Relaxed crystal structures

TaZn (P63/mmc), relaxed in r2SCAN:
{"group": "P6_3/mmc", "cell": {"a": 2.844, "c": 9.392}, "sites": [["Ta", "2c", "1/3", "2/3", 0.25], ["Zn", "2a", 0, 0, 0]]}

TaZn (R-3m), relaxed in r2SCAN:
{"group": "R-3m", "cell": {"a": 5.02, "c": 42.557}, "sites": [["Zn", "3a", 0, 0, 0], ["Zn", "9d", 0.5, 0, 0.5], ["Zn", "18h", 0.8308, 0.1692, 0.0482], ["Ta", "6c", 0, 0, 0.3446], ["Ta", "6c", 0, 0, 0.4104], ["Ta", "6c", 0, 0, 0.4683], ["Ta", "6c", 0, 0, 0.1068], ["Ta", "6c", 0, 0, 0.2254]]}

TaZn (R-3m), relaxed in r2SCAN:
{"group": "R-3m", "cell": {"a": 5.033, "c": 55.148}, "sites": [["Zn", "3a", 0, 0, 0], ["Ta", "3b", 0, 0, 0.5], ["Zn", "18h", 0.1693, 0.8307, 0.0371], ["Zn", "18h", 0.1641, 0.8359, 0.1267], ["Ta", "6c", 0, 0, 0.3243], ["Ta", "6c", 0, 0, 0.2737], ["Ta", "6c", 0, 0, 0.2286], ["Ta", "6c", 0, 0, 0.174], ["Ta", "6c", 0, 0, 0.0821], ["Ta", "6c", 0, 0, 0.4156]]}

TaZn (P4/nmm), relaxed in r2SCAN:
{"group": "P4/nmm", "origin": 2, "cell": {"a": 2.794, "c": 8.172}, "sites": [["Zn", "2c", 0.25, 0.25, 0.1073], ["Ta", "2c", 0.25, 0.25, 0.6441]]}

TaZn (Imma), relaxed in r2SCAN:
{"group": "Imma", "cell": {"a": 5.077, "b": 5.025, "c": 24.358}, "sites": [["Zn", "4a", 0, 0, 0], ["Zn", "4e", 0, 0.25, 0.0902], ["Zn", "8h", 0, -0.0109, 0.1794], ["Zn", "4c", 0.25, 0.25, 0.25], ["Ta", "8i", 0.2609, 0.25, 0.9103], ["Ta", "4e", 0, 0.25, 0.471], ["Ta", "4e", 0, 0.25, 0.3545], ["Ta", "4e", 0, 0.25, 0.7089]]}

TaZn (P63/mmc), relaxed in r2SCAN:
{"group": "P6_3/mmc", "cell": {"a": 5.02, "c": 28.358}, "sites": [["Zn", "2a", 0, 0, 0], ["Zn", "12k", 0.8309, 0.6618, 0.0723], ["Zn", "6h", 0.8335, 0.667, 0.25], ["Ta", "4f", "1/3", "2/3", 0.0169], ["Ta", "4f", "1/3", "2/3", 0.1157], ["Ta", "4f", "1/3", "2/3", 0.2025], ["Ta", "4e", 0, 0, 0.1604], ["Ta", "4f", "1/3", "2/3", 0.6617]]}

TaZn (R-3m), relaxed in r2SCAN:
{"group": "R-3m", "cell": {"a": 5.018, "c": 170.394}, "sites": [["Zn", "6c", 0, 0, 0.36], ["Zn", "6c", 0, 0, 0.0801], ["Zn", "18h", 0.5026, 0.4974, 0.0147], ["Zn", "18h", 0.1641, 0.8359, 0.0388], ["Zn", "18h", 0.1692, 0.8308, 0.0681], ["Zn", "18h", 0.8309, 0.1691, 0.0922], ["Zn", "18h", 0.8334, 0.1666, 0.1218], ["Zn", "18h", 0.8334, 0.1666, 0.1517], ["Ta", "6c", 0, 0, 0.3336], ["Ta", "6c", 0, 0, 0.0073], ["Ta", "6c", 0, 0, 0.0239], ["Ta", "6c", 0, 0, 0.3039], ["Ta", "6c", 0, 0, 0.2872], ["Ta", "6c", 0, 0, 0.0537], ["Ta", "6c", 0, 0, 0.3865], ["Ta", "6c", 0, 0, 0.2726], ["Ta", "6c", 0, 0, 0.256], ["Ta", "6c", 0, 0, 0.4162], ["Ta", "6c", 0, 0, 0.4327], ["Ta", "6c", 0, 0, 0.1068], ["Ta", "6c", 0, 0, 0.2263], ["Ta", "6c", 0, 0, 0.4472], ["Ta", "6c", 0, 0, 0.4629], ["Ta", "6c", 0, 0, 0.1367], ["Ta", "6c", 0, 0, 0.1966], ["Ta", "6c", 0, 0, 0.4772], ["Ta", "6c", 0, 0, 0.4928], ["Ta", "6c", 0, 0, 0.1667]]}

TaZn (Pnma), relaxed in r2SCAN:
{"group": "Pbnm", "cell": {"a": 9.569, "b": 18.13, "c": 5.068}, "sites": [["Zn", "4c", 0.0618, 0.1098, 0.25], ["Zn", "4c", 0.1311, 0.2524, 0.25], ["Zn", "4c", 0.3288, 0.1565, 0.25], ["Zn", "4c", 0.6011, 0.1784, 0.25], ["Ta", "4c", 0.6637, 0.3255, 0.25], ["Ta", "4c", 0.4684, 0.4477, 0.25], ["Ta", "4c", 0.1926, 0.4072, 0.25], ["Zn", "4c", 0.812, 0.0768, 0.25], ["Ta", "4c", 0.9357, 0.3664, 0.25], ["Ta", "4c", 0.5195, 0.0354, 0.25], ["Zn", "8d", 0.2526, 0.539, 0.9973], ["Ta", "8d", 0.3837, 0.2904, 0.0027]]}

Ta4Zn3 (Pnma), no spin, relaxed in r2SCAN:
{"group": "Pbnm", "cell": {"a": 9.689, "b": 18.094, "c": 5.086}, "sites": [["Zn", "4c", 0.0667, 0.1103, 0.25], ["Zn", "4c", 0.1345, 0.2536, 0.25], ["Zn", "4c", 0.3268, 0.1564, 0.25], ["Ta", "4c", 0.6054, 0.1801, 0.25], ["Ta", "4c", 0.6664, 0.3253, 0.25], ["Ta", "4c", 0.4708, 0.4471, 0.25], ["Ta", "4c", 0.1938, 0.4057, 0.25], ["Zn", "4c", 0.8177, 0.0763, 0.25], ["Ta", "4c", 0.9402, 0.3671, 0.25], ["Ta", "4c", 0.5197, 0.0347, 0.25], ["Zn", "8d", 0.2519, 0.5385, 0.9978], ["Ta", "8d", 0.3873, 0.2902, 0.0015]]}

TaZn (Pmna), relaxed in r2SCAN:
{"group": "Pmna", "cell": {"a": 5.023, "b": 18.167, "c": 6.818}, "sites": [["Ta", "4h", 0, 0.0604, 0.3781], ["Ta", "4h", 0, 0.1567, 0.0837], ["Ta", "4h", 0, 0.2039, 0.5908], ["Ta", "4h", 0, 0.3016, 0.8803], ["Ta", "4h", 0, 0.4294, 0.126], ["Zn", "2a", 0, 0, 0], ["Zn", "2c", 0.5, 0.5, 0], ["Zn", "4g", 0.25, 0.2803, 0.25], ["Zn", "4g", 0.25, 0.5666, 0.25], ["Zn", "4g", 0.25, 0.9195, 0.25], ["Zn", "4h", 0, 0.358, 0.4924]]}
